Relaxed structures from a DFT study of Ta on Ru's site at the top of the slip by [001] on (110) in RuAl (Pm-3m)

They can include metastable forms and reference structures, such as a clean host or a free molecule. Learned potentials proposed many of the starting structures, and made any amorphous part.

A guest at one site (Al60Ru59Ta, net moment 1.5 μB), relaxed in r2SCAN with the slip held:
120
Lattice="0 8.4377 0 -8.9495 0 0 -1.4916 0 21.4073" pbc="T T T"
Al -4.475 0.001 1.015
Al -1.487 0 1.019
Ru -8.948 2.109 1.038
Ru -5.971 2.109 1.035
Ru -2.979 2.109 1.034
Al -7.464 4.22 1.019
Al -4.475 4.217 1.015
Al -1.487 4.219 1.019
Ru -8.95 6.328 1.032
Ru -5.964 6.328 1.034
Ru -2.984 6.328 1.034
Al -7.464 8.436 1.019
Al -7.463 2.109 3.15
Al -4.474 2.109 3.124
Al -1.489 2.109 3.148
Ru -8.95 4.221 3.129
Ru -5.968 4.22 3.115
Ru -2.981 4.22 3.117
Al -7.461 6.328 3.148
Al -1.489 6.328 3.149
Ru -8.95 8.436 3.129
Ru -5.968 8.437 3.115
Ru -2.981 8.436 3.117
Al -4.475 6.328 3.153
Al -7.46 0.001 5.233
Al -1.487 0.001 5.234
Ru -5.945 2.109 5.23
Ru -3.006 2.109 5.233
Al -7.46 4.218 5.233
Al -4.475 4.231 5.216
Al -1.487 4.218 5.234
Al -4.475 8.425 5.216
Ru -8.951 2.109 5.263
Ru -8.95 6.328 5.271
Ru -5.978 6.328 5.253
Ru -2.972 6.328 5.254
Ru -5.956 0.001 7.327
Al -7.391 2.109 7.278
Al -1.561 2.109 7.283
Ru -5.956 4.218 7.327
Ru -2.992 4.22 7.326
Al -4.477 6.328 7.343
Ru -2.992 8.436 7.326
Ru -8.949 0.068 7.424
Al -4.475 2.109 7.393
Ru -8.949 4.151 7.424
Al -7.465 6.328 7.38
Al -1.483 6.328 7.382
Al -4.474 0.076 9.306
Al -4.474 4.143 9.306
Al -7.361 4.357 9.316
Al -1.588 4.356 9.317
Al -7.361 8.299 9.316
Al -1.588 8.3 9.317
Ta -8.948 2.109 9.608
Ru -6.156 2.109 9.596
Ru -2.799 2.109 9.6
Ru -8.947 6.328 9.606
Ru -5.855 6.328 9.619
Ru -3.095 6.328 9.614
Ru -4.473 4.246 11.747
Ru -4.473 8.41 11.747
Ru -7.446 0.043 11.753
Ru -1.504 0.043 11.754
Ru -7.446 4.176 11.753
Ru -1.504 4.176 11.754
Al -5.943 2.109 12.048
Al -3.003 2.109 12.052
Al -8.95 6.328 12.051
Al -5.991 6.328 12.063
Al -2.961 6.328 12.061
Al -8.953 2.109 12.215
Ru -4.476 2.109 14.04
Al -8.949 4.222 13.962
Al -5.959 4.228 13.965
Al -2.99 4.228 13.967
Ru -7.466 6.328 14.034
Ru -4.475 6.328 14.024
Ru -1.485 6.328 14.032
Al -8.949 8.435 13.962
Al -5.959 8.428 13.965
Al -2.99 8.429 13.967
Ru -7.425 2.109 14.074
Ru -1.524 2.109 14.077
Ru -7.457 -0.001 16.093
Ru -4.475 0 16.095
Ru -1.491 0.001 16.092
Ru -7.457 4.22 16.093
Ru -4.475 4.219 16.095
Ru -1.491 4.217 16.092
Al -8.952 6.328 16.144
Al -5.961 6.328 16.133
Al -2.987 6.328 16.134
Al -8.948 2.109 16.152
Al -5.956 2.109 16.167
Al -2.996 2.109 16.166
Al -5.966 0 18.204
Ru -1.491 2.109 18.249
Al -8.949 4.22 18.202
Al -5.966 4.219 18.204
Al -2.982 4.221 18.203
Ru -7.457 6.328 18.237
Ru -4.476 6.328 18.238
Ru -1.493 6.328 18.238
Al -8.949 8.437 18.202
Al -2.982 8.436 18.203
Ru -7.459 2.109 18.25
Ru -4.474 2.109 18.257
Ru -4.474 0 20.321
Al -8.952 2.109 20.346
Al -5.969 2.109 20.349
Al -2.977 2.109 20.348
Ru -7.459 4.22 20.32
Ru -4.474 4.219 20.321
Ru -1.492 4.221 20.318
Al -8.949 6.328 20.34
Al -5.966 6.328 20.339
Al -2.984 6.328 20.34
Ru -7.459 8.437 20.32
Ru -1.492 8.435 20.318

A guest at one site (Al60Ru59Ta, net moment 4 μB), relaxed in r2SCAN with the slip held:
120
Lattice="0 8.4377 0 -8.9495 0 0 -1.4916 0 21.4073" pbc="T T T"
Al -4.476 0 0.921
Al -7.475 0 0.996
Al -1.476 0 0.996
Ru -8.949 2.116 1.04
Ru -5.966 2.109 1.028
Ru -2.983 2.11 1.029
Al -7.464 4.219 1.02
Al -4.475 4.219 1.03
Al -1.485 4.219 1.02
Ru -8.949 6.322 1.04
Ru -5.966 6.328 1.028
Ru -2.983 6.328 1.029
Ru -5.905 0 3.027
Ru -3.046 0 3.027
Ru -8.95 0 3.115
Ru -5.994 4.219 3.117
Ru -2.954 4.219 3.118
Al -7.455 2.105 3.156
Al -1.493 2.105 3.157
Al -4.475 2.152 3.159
Ru -8.95 4.219 3.156
Al -7.455 6.333 3.156
Al -4.475 6.286 3.159
Al -1.493 6.333 3.157
Al -7.275 0 5.019
Al -1.675 0 5.014
Al -4.475 0 5.21
Al -7.462 4.219 5.249
Al -4.476 4.219 5.204
Ru -5.966 2.12 5.269
Ru -2.984 2.12 5.269
Al -1.487 4.219 5.251
Ru -5.966 6.318 5.269
Ru -2.984 6.318 5.269
Ru -8.949 1.945 5.425
Ru -8.949 6.493 5.425
Ta -8.955 0 7.109
Ru -6.056 0 7.334
Ru -2.885 0 7.334
Al -4.476 2.084 7.389
Al -1.593 2.219 7.45
Ru -8.948 4.219 7.352
Ru -5.929 4.219 7.355
Ru -3.021 4.219 7.355
Al -1.593 6.219 7.45
Al -4.476 6.353 7.389
Al -7.358 2.216 7.452
Al -7.358 6.222 7.452
Al -4.473 0 9.276
Al -7.455 4.219 9.341
Al -4.475 4.219 9.334
Al -1.492 4.219 9.339
Al -7.41 0 9.378
Al -1.54 0 9.383
Ru -8.952 2.06 9.572
Ru -5.941 2.11 9.638
Ru -3.008 2.111 9.634
Ru -5.941 6.328 9.638
Ru -3.008 6.327 9.634
Ru -8.952 6.378 9.572
Ru -4.474 0 11.733
Ru -7.465 0 11.79
Ru -1.483 0 11.794
Ru -7.433 4.219 11.78
Ru -4.478 4.219 11.762
Ru -1.513 4.219 11.778
Al -8.948 2.126 12.039
Al -8.948 6.312 12.039
Al -5.962 2.105 12.075
Al -2.99 2.106 12.073
Al -5.962 6.333 12.075
Al -2.99 6.331 12.073
Al -8.947 0 13.99
Al -5.964 0 13.982
Al -2.987 0 13.981
Ru -7.462 2.111 14.028
Ru -4.475 2.109 14.037
Ru -1.489 2.111 14.027
Al -8.947 4.219 13.976
Al -5.963 4.219 13.991
Al -2.986 4.219 13.988
Ru -7.462 6.327 14.028
Ru -4.475 6.329 14.037
Ru -1.489 6.327 14.027
Ru -7.458 0 16.095
Ru -4.474 0 16.093
Ru -1.493 0 16.092
Al -8.949 2.109 16.135
Al -5.97 2.109 16.139
Al -2.98 2.11 16.137
Ru -7.46 4.219 16.097
Ru -4.475 4.219 16.099
Ru -1.489 4.219 16.093
Al -8.949 6.328 16.135
Al -5.97 6.328 16.139
Al -2.98 6.328 16.137
Al -8.955 0 18.189
Al -5.966 0 18.193
Al -2.978 0 18.19
Ru -7.461 2.11 18.24
Ru -4.473 2.111 18.239
Ru -1.491 2.112 18.237
Al -8.949 4.219 18.203
Al -5.967 4.219 18.204
Al -2.982 4.219 18.202
Ru -7.461 6.327 18.24
Ru -4.473 6.327 18.239
Ru -1.491 6.326 18.237
Ru -7.469 0 20.293
Ru -4.465 0 20.293
Ru -1.492 0 20.304
Al -8.955 2.111 20.343
Al -5.966 2.11 20.336
Al -2.977 2.111 20.343
Ru -7.457 4.219 20.319
Ru -4.476 4.219 20.32
Ru -1.492 4.219 20.314
Al -8.955 6.326 20.343
Al -5.966 6.328 20.336
Al -2.977 6.327 20.343

A guest at one site (Al60Ru59Ta, net moment 4.7 μB), relaxed in r2SCAN with the slip held:
120
Lattice="0 8.4377 0 -8.9495 0 0 -1.4916 0 21.4073" pbc="T T T"
Al -7.467 0.002 1.032
Al -1.483 0.001 1.032
Ru -8.95 2.109 1.003
Ru -5.929 2.109 0.976
Ru -3.021 2.109 0.975
Al -7.467 4.217 1.032
Al -4.475 4.241 1.01
Al -1.483 4.218 1.032
Ru -5.981 6.328 1.021
Ru -2.967 6.328 1.021
Al -4.475 8.415 1.01
Ru -8.948 6.328 1.052
Al -7.371 2.109 2.992
Al -1.58 2.109 2.99
Ru -5.956 0 3.115
Ru -2.994 0.001 3.115
Ru -5.956 4.219 3.115
Ru -2.994 4.218 3.115
Al -4.475 6.328 3.098
Ru -8.949 0.089 3.228
Al -4.475 2.109 3.163
Ru -8.949 4.13 3.228
Al -7.458 6.328 3.151
Al -1.491 6.328 3.15
Al -4.475 0.08 5.225
Al -4.475 4.139 5.225
Al -7.351 4.374 5.221
Al -1.598 4.377 5.22
Al -7.351 8.282 5.221
Al -1.598 8.28 5.22
Ta -8.955 2.109 5.314
Ru -6.163 2.109 5.267
Ru -2.783 2.109 5.266
Ru -8.948 6.328 5.275
Ru -5.876 6.328 5.267
Ru -3.074 6.328 5.268
Ru -8.949 0.122 7.24
Ru -8.949 4.097 7.24
Al -4.475 2.109 7.362
Ru -5.96 4.22 7.351
Ru -2.989 4.221 7.351
Al -7.467 6.328 7.377
Al -4.476 6.328 7.443
Al -1.483 6.328 7.377
Ru -5.96 8.437 7.351
Ru -2.989 8.435 7.351
Al -7.337 2.109 7.581
Al -1.614 2.109 7.581
Al -7.471 4.221 9.305
Al -4.474 4.245 9.324
Al -1.477 4.221 9.305
Al -7.471 8.435 9.305
Al -4.474 8.411 9.324
Al -1.477 8.435 9.305
Ru -8.952 2.109 9.63
Ru -8.95 6.328 9.613
Ru -6.001 6.328 9.613
Ru -2.949 6.328 9.613
Ru -5.909 2.109 9.662
Ru -3.041 2.109 9.658
Ru -4.476 0.008 11.763
Ru -1.489 0 11.753
Ru -7.457 4.22 11.753
Ru -4.476 4.211 11.763
Ru -1.489 4.219 11.753
Ru -7.457 8.437 11.753
Al -8.949 2.109 12.066
Al -5.975 2.109 12.085
Al -2.978 2.109 12.082
Al -8.95 6.328 12.055
Al -5.962 6.328 12.057
Al -2.988 6.328 12.056
Al -5.967 0 13.983
Al -2.981 -0.001 13.98
Ru -7.463 2.109 14.034
Ru -4.475 2.109 14.037
Ru -1.488 2.109 14.032
Al -8.948 4.222 13.978
Al -5.967 4.219 13.983
Al -2.981 4.219 13.98
Ru -7.457 6.328 14.022
Ru -4.476 6.328 14.027
Ru -1.493 6.328 14.02
Al -8.948 8.435 13.978
Ru -4.474 -0.001 16.096
Al -8.953 2.109 16.133
Al -5.969 2.109 16.133
Al -2.978 2.109 16.131
Ru -7.459 4.221 16.096
Ru -4.474 4.22 16.096
Ru -1.49 4.222 16.092
Al -8.95 6.328 16.129
Al -5.967 6.328 16.135
Al -2.982 6.328 16.132
Ru -7.459 8.436 16.096
Ru -1.49 8.435 16.092
Al -5.966 0 18.201
Al -2.977 0 18.202
Ru -7.464 2.109 18.223
Ru -4.469 2.109 18.221
Ru -1.491 2.109 18.228
Al -8.955 4.22 18.203
Al -5.966 4.219 18.201
Al -2.977 4.219 18.202
Ru -7.46 6.328 18.237
Ru -4.473 6.328 18.238
Ru -1.492 6.328 18.23
Al -8.955 8.437 18.203
Al -8.954 2.109 20.322
Al -5.966 2.109 20.283
Al -2.979 2.109 20.321
Ru -7.462 4.221 20.313
Ru -4.471 4.222 20.313
Ru -1.492 4.223 20.322
Al -8.96 6.328 20.341
Al -5.967 6.328 20.34
Al -2.971 6.328 20.342
Ru -7.462 8.436 20.313
Ru -4.471 8.435 20.313
Ru -1.492 8.433 20.322

A guest at one site (Al60Ru59Ta, net moment 4.9 μB), relaxed in r2SCAN with the slip held:
120
Lattice="0 8.4377 0 -8.9495 0 0 -1.4916 0 21.4073" pbc="T T T"
Al -7.344 0 0.837
Al -1.606 0 0.839
Al -4.475 0 1.025
Ru -5.957 2.111 1.032
Ru -2.991 2.11 1.032
Al -7.466 4.219 1.026
Al -4.475 4.219 0.955
Al -1.484 4.219 1.026
Ru -5.957 6.327 1.032
Ru -2.991 6.327 1.032
Ru -8.949 1.986 1.154
Ru -8.949 6.451 1.154
Ta -8.947 0 3.085
Ru -6.161 0 3.122
Ru -2.79 0 3.124
Ru -8.95 4.219 3.128
Ru -5.872 4.219 3.12
Ru -3.077 4.219 3.12
Al -4.475 2.029 3.161
Al -7.352 2.263 3.167
Al -1.598 2.262 3.167
Al -7.352 6.174 3.167
Al -1.598 6.175 3.167
Al -4.475 6.408 3.161
Al -4.475 0 5.224
Ru -8.95 2.023 5.173
Al -7.452 4.219 5.23
Al -1.497 4.219 5.229
Ru -8.95 6.415 5.173
Ru -5.956 2.108 5.28
Ru -2.994 2.108 5.279
Al -4.475 4.219 5.281
Ru -5.956 6.33 5.28
Ru -2.994 6.329 5.279
Al -7.371 0 5.384
Al -1.578 0 5.384
Ru -8.949 4.219 7.319
Ru -8.948 0 7.373
Ru -5.941 0 7.397
Ru -3.008 0 7.397
Al -7.462 2.109 7.375
Al -4.475 2.12 7.403
Al -1.488 2.109 7.374
Ru -5.974 4.219 7.356
Ru -2.975 4.219 7.355
Al -7.462 6.328 7.375
Al -4.475 6.318 7.403
Al -1.488 6.329 7.374
Al -7.458 0 9.33
Al -1.49 0 9.329
Al -7.468 4.219 9.303
Al -4.473 4.219 9.314
Al -1.484 4.219 9.302
Al -4.475 0 9.363
Ru -8.95 2.116 9.61
Ru -5.973 2.116 9.627
Ru -2.977 2.114 9.626
Ru -8.95 6.321 9.61
Ru -5.973 6.322 9.627
Ru -2.977 6.323 9.626
Ru -7.455 4.219 11.745
Ru -1.489 4.219 11.742
Ru -7.46 0 11.76
Ru -4.475 0 11.782
Ru -1.492 0 11.76
Ru -4.478 4.219 11.754
Al -8.949 2.111 12.055
Al -5.967 2.11 12.065
Al -2.984 2.112 12.063
Al -8.949 6.327 12.055
Al -5.967 6.328 12.065
Al -2.984 6.325 12.063
Al -8.953 0 13.966
Al -5.97 0 13.972
Al -2.976 0 13.97
Ru -7.46 2.112 14.028
Ru -4.475 2.111 14.03
Ru -1.49 2.113 14.024
Al -8.949 4.219 13.966
Al -5.967 4.219 13.973
Al -2.982 4.219 13.968
Ru -7.46 6.326 14.028
Ru -4.475 6.326 14.03
Ru -1.49 6.325 14.024
Ru -7.465 0 16.075
Ru -4.469 0 16.073
Ru -1.49 0 16.079
Al -8.955 2.111 16.135
Al -5.967 2.11 16.134
Al -2.978 2.109 16.135
Ru -7.458 4.219 16.09
Ru -4.474 4.219 16.091
Ru -1.492 4.219 16.081
Al -8.955 6.327 16.135
Al -5.967 6.328 16.134
Al -2.978 6.328 16.135
Al -5.965 0 18.132
Al -8.96 0 18.179
Al -2.973 0 18.177
Ru -7.461 2.111 18.234
Ru -4.472 2.112 18.234
Ru -1.492 2.114 18.237
Al -8.962 4.219 18.198
Al -5.966 4.219 18.203
Al -2.97 4.219 18.2
Ru -7.461 6.327 18.234
Ru -4.472 6.326 18.234
Ru -1.492 6.324 18.237
Ru -7.413 0 20.246
Ru -4.52 0 20.246
Ru -1.493 0 20.291
Al -5.966 2.138 20.337
Ru -7.481 4.219 20.302
Ru -4.453 4.219 20.303
Ru -1.491 4.219 20.341
Al -5.966 6.3 20.337
Al -8.959 2.108 20.352
Al -2.973 2.11 20.352
Al -8.959 6.33 20.352
Al -2.973 6.328 20.352

A guest at one site (Al60Ru59Ta, net moment 4.6 μB), relaxed in r2SCAN with the slip held:
120
Lattice="0 8.4377 0 -8.9495 0 0 -1.4916 0 21.4073" pbc="T T T"
Al -4.475 0.074 1.017
Ru -6.147 2.109 1.039
Ru -2.799 2.109 1.039
Al -4.475 4.145 1.017
Al -7.355 4.369 1.008
Al -1.595 4.37 1.008
Ru -8.949 6.328 1.042
Ru -5.879 6.328 1.038
Ru -3.071 6.328 1.037
Al -7.355 8.288 1.008
Al -1.595 8.286 1.008
Ta -8.951 2.109 1.096
Ru -8.949 0.131 3.01
Ru -8.949 4.088 3.01
Ru -5.959 4.223 3.131
Ru -2.99 4.223 3.131
Ru -5.959 8.434 3.131
Ru -2.99 8.433 3.131
Al -4.475 2.109 3.151
Al -7.467 6.328 3.151
Al -4.475 6.328 3.215
Al -1.484 6.328 3.15
Al -7.333 2.109 3.339
Al -1.617 2.109 3.341
Al -7.461 0.003 5.224
Al -1.488 0.004 5.224
Al -7.461 4.215 5.224
Al -1.488 4.215 5.224
Al -4.475 4.251 5.235
Al -4.475 8.405 5.235
Ru -8.949 2.109 5.293
Ru -5.915 2.109 5.341
Ru -3.034 2.109 5.342
Ru -8.95 6.328 5.25
Ru -5.99 6.328 5.285
Ru -2.961 6.328 5.284
Ru -2.982 0 7.347
Ru -8.949 4.227 7.341
Ru -5.967 4.22 7.348
Ru -2.982 4.219 7.347
Ru -8.949 8.43 7.341
Ru -5.967 8.436 7.348
Al -7.466 2.109 7.403
Al -1.483 2.109 7.404
Al -7.464 6.328 7.391
Al -4.475 6.328 7.388
Al -1.487 6.328 7.39
Al -4.476 2.109 7.466
Al -7.461 4.222 9.308
Al -4.475 4.221 9.314
Al -1.488 4.221 9.307
Al -7.461 8.435 9.308
Al -4.475 8.435 9.314
Al -1.488 8.436 9.307
Ru -8.948 2.109 9.615
Ru -5.979 2.109 9.626
Ru -2.972 2.109 9.627
Ru -8.951 6.328 9.617
Ru -5.968 6.328 9.618
Ru -2.982 6.328 9.616
Ru -7.458 0 11.748
Ru -7.458 4.219 11.748
Ru -1.492 4.221 11.746
Ru -1.492 8.436 11.746
Ru -4.474 0 11.753
Ru -4.474 4.219 11.753
Al -8.954 2.109 12.05
Al -5.966 2.109 12.057
Al -2.98 2.109 12.056
Al -8.948 6.328 12.055
Al -5.967 6.328 12.056
Al -2.985 6.328 12.054
Al -8.953 0 13.97
Al -5.967 0.001 13.971
Al -2.978 0 13.972
Ru -7.463 2.109 14.012
Ru -4.471 2.109 14.013
Ru -1.491 2.109 14.015
Al -8.953 4.219 13.97
Al -5.967 4.218 13.971
Al -2.978 4.219 13.972
Ru -7.458 6.328 14.022
Ru -4.476 6.328 14.022
Ru -1.492 6.328 14.015
Al -8.954 2.109 16.116
Al -5.967 2.109 16.081
Al -2.979 2.109 16.116
Ru -7.461 4.221 16.085
Ru -4.471 4.222 16.085
Ru -1.491 4.222 16.088
Al -8.959 6.328 16.13
Al -5.967 6.328 16.133
Al -2.974 6.328 16.13
Ru -7.461 8.436 16.085
Ru -4.471 8.435 16.085
Ru -1.491 8.434 16.088
Al -8.959 0.002 18.21
Al -2.973 0.002 18.21
Ru -7.42 2.109 18.183
Ru -4.513 2.109 18.182
Ru -1.492 2.109 18.204
Al -8.959 4.216 18.21
Al -5.966 4.242 18.191
Al -2.973 4.217 18.21
Ru -7.477 6.328 18.221
Ru -4.458 6.328 18.22
Ru -1.492 6.328 18.244
Al -5.966 8.414 18.191
Al -8.87 2.109 20.191
Al -3.062 2.109 20.189
Ru -7.449 0 20.307
Ru -4.484 0.001 20.308
Ru -7.449 4.219 20.307
Ru -4.484 4.218 20.308
Al -8.955 6.328 20.339
Al -5.966 6.328 20.286
Al -2.977 6.328 20.338
Ru -1.492 0.086 20.413
Al -5.965 2.109 20.354
Ru -1.492 4.132 20.413
